Relaxed structures: Pm-3m MgPd(110) on P6/mmm MgB2(10-11)

4 cells of MgPd(110) on 4 of MgB2(10-11), with [001] along [1-210]; the film is strained by −1.3% and −2.4% in the plane and +1.7% along its normal. The learned potential PET-MAD placed the film on the substrate, for up to three pairs of terminations. DFT then relaxed up to 6 Å on each side of the interface, with the rest of the substrate held and the rest of the film rigid, and the same atoms of each slab alone.

The interface (48 B, 48 Mg and 24 Pd atoms), relaxed in r2SCAN+rVV10:
120
Lattice="-6.135 0 0 0 -8.7744 0 0 0 38.4" pbc="T T F"
B -6.134 -5.967 7.094
B -3.066 -5.967 7.094
B -4.6 -1.579 7.094
B -1.532 -1.579 7.094
Mg -4.605 -7.955 7.224
Mg -1.538 -7.955 7.224
Mg -3.072 -3.567 7.224
Mg -0.004 -3.567 7.224
B -4.601 -5.517 7.435
B -1.533 -5.517 7.435
B -3.067 -1.13 7.435
B 0 -1.13 7.435
B -4.601 -4.439 9.008
B -1.533 -4.439 9.008
B -3.067 -0.052 9.008
B 0 -0.052 9.008
Mg -3.069 -6.415 9.447
Mg -0.002 -6.415 9.447
Mg -4.603 -2.028 9.447
Mg -1.536 -2.028 9.447
B -4.601 -8.356 9.689
B -1.534 -8.356 9.689
B -3.068 -3.969 9.689
B 0 -3.969 9.689
B -4.601 -7.293 11.119
B -1.533 -7.293 11.119
B -3.067 -2.906 11.119
B 0 -2.906 11.119
Mg -4.603 -4.821 11.485
Mg -1.536 -4.821 11.485
Mg -3.07 -0.434 11.485
Mg -0.002 -0.434 11.485
B -3.067 -6.751 11.813
B 0 -6.751 11.813
B -4.601 -2.364 11.813
B -1.534 -2.364 11.813
B -3.067 -5.679 13.223
B 0 -5.679 13.223
B -4.601 -1.292 13.223
B -1.534 -1.292 13.223
Mg -4.609 -7.598 13.586
Mg -1.542 -7.598 13.586
Mg -6.128 -3.211 13.585
Mg -3.06 -3.211 13.585
B -4.612 -5.13 13.95
B -1.545 -5.129 13.95
B -6.125 -0.742 13.95
B -3.057 -0.743 13.95
B -3.106 -8.454 15.352
B -0.038 -8.454 15.352
B -4.563 -4.067 15.351
B -1.495 -4.067 15.351
Mg -3.088 -5.995 15.686
Mg -0.02 -5.995 15.686
Mg -4.582 -1.608 15.686
Mg -1.514 -1.608 15.686
B -4.632 -7.928 16.063
B -1.565 -7.928 16.062
B -6.104 -3.54 16.062
B -3.037 -3.54 16.062
B -4.716 -6.855 17.517
B -1.649 -6.855 17.517
B -6.021 -2.469 17.515
B -2.953 -2.469 17.515
Mg -4.611 -4.428 17.78
Mg -1.543 -4.428 17.779
Mg -6.126 -0.042 17.782
Mg -3.058 -0.042 17.782
B -3.187 -6.377 18.136
B -0.12 -6.377 18.136
B -4.482 -1.991 18.137
B -1.415 -1.991 18.137
Mg -5.199 -7.336 20.063
Mg -2.131 -7.336 20.063
Pd -3.662 -5.209 20.122
Pd -0.594 -5.209 20.122
Mg -5.555 -2.948 20.057
Mg -2.488 -2.948 20.056
Pd -4.022 -0.82 20.123
Pd -0.954 -0.82 20.123
Pd -3.802 -7.43 22.365
Pd -0.735 -7.43 22.365
Mg -5.338 -5.228 22.358
Mg -2.27 -5.228 22.358
Pd -3.883 -3.043 22.362
Pd -0.815 -3.043 22.362
Mg -5.414 -0.841 22.358
Mg -2.347 -0.841 22.358
Mg -5.365 -7.434 24.608
Mg -2.297 -7.434 24.608
Pd -3.834 -5.241 24.625
Pd -0.767 -5.241 24.625
Mg -5.387 -3.047 24.606
Mg -2.319 -3.047 24.607
Pd -3.85 -0.854 24.625
Pd -0.783 -0.854 24.625
Pd -3.842 -7.436 26.869
Pd -0.775 -7.436 26.869
Mg -5.376 -5.243 26.869
Mg -2.308 -5.243 26.869
Pd -3.842 -3.049 26.869
Pd -0.775 -3.049 26.869
Mg -5.376 -0.856 26.869
Mg -2.308 -0.856 26.869
Mg -5.376 -7.438 29.084
Mg -2.309 -7.438 29.084
Pd -3.842 -5.244 29.121
Pd -0.774 -5.244 29.121
Mg -5.376 -3.051 29.084
Mg -2.309 -3.051 29.084
Pd -3.842 -0.857 29.121
Pd -0.774 -0.857 29.121
Pd -3.842 -7.436 31.213
Pd -0.774 -7.436 31.213
Pd -3.842 -3.049 31.213
Pd -0.774 -3.049 31.213
Mg -5.377 -5.242 31.46
Mg -2.309 -5.242 31.46
Mg -5.377 -0.855 31.46
Mg -2.309 -0.855 31.46

The strained slab of Pm-3m MgPd(110) alone (24 Mg and 24 Pd atoms), relaxed in r2SCAN+rVV10:
48
Lattice="-6.135 0 0 0 -8.7744 0 0 0 25.6" pbc="T T F"
Mg -5.374 -7.49 6.998
Mg -2.307 -7.491 6.998
Mg -5.374 -3.103 6.998
Mg -2.307 -3.103 6.998
Pd -3.84 -5.297 7.339
Pd -0.773 -5.297 7.339
Pd -3.841 -0.91 7.339
Pd -0.772 -0.91 7.339
Pd -3.84 -7.49 9.376
Pd -0.773 -7.49 9.376
Pd -3.841 -3.103 9.376
Pd -0.773 -3.103 9.376
Mg -5.374 -5.296 9.464
Mg -2.307 -5.296 9.464
Mg -5.374 -0.909 9.464
Mg -2.307 -0.909 9.464
Mg -5.374 -7.488 11.652
Mg -2.307 -7.488 11.652
Pd -3.84 -5.294 11.702
Pd -0.773 -5.294 11.702
Mg -5.374 -3.101 11.652
Mg -2.307 -3.101 11.652
Pd -3.84 -0.907 11.702
Pd -0.773 -0.907 11.702
Pd -3.84 -7.485 13.923
Pd -0.773 -7.485 13.923
Mg -5.374 -5.292 13.923
Mg -2.306 -5.292 13.923
Pd -3.84 -3.098 13.923
Pd -0.773 -3.098 13.923
Mg -5.374 -0.905 13.923
Mg -2.306 -0.905 13.923
Mg -5.374 -7.487 16.138
Mg -2.307 -7.487 16.138
Mg -5.374 -3.1 16.138
Mg -2.307 -3.1 16.138
Pd -3.84 -5.293 16.175
Pd -0.772 -5.293 16.175
Pd -3.84 -0.906 16.175
Pd -0.772 -0.906 16.175
Pd -3.84 -7.485 18.267
Pd -0.772 -7.485 18.267
Pd -3.84 -3.098 18.267
Pd -0.772 -3.098 18.267
Mg -5.375 -5.291 18.514
Mg -2.307 -5.291 18.514
Mg -5.375 -0.904 18.514
Mg -2.307 -0.904 18.514
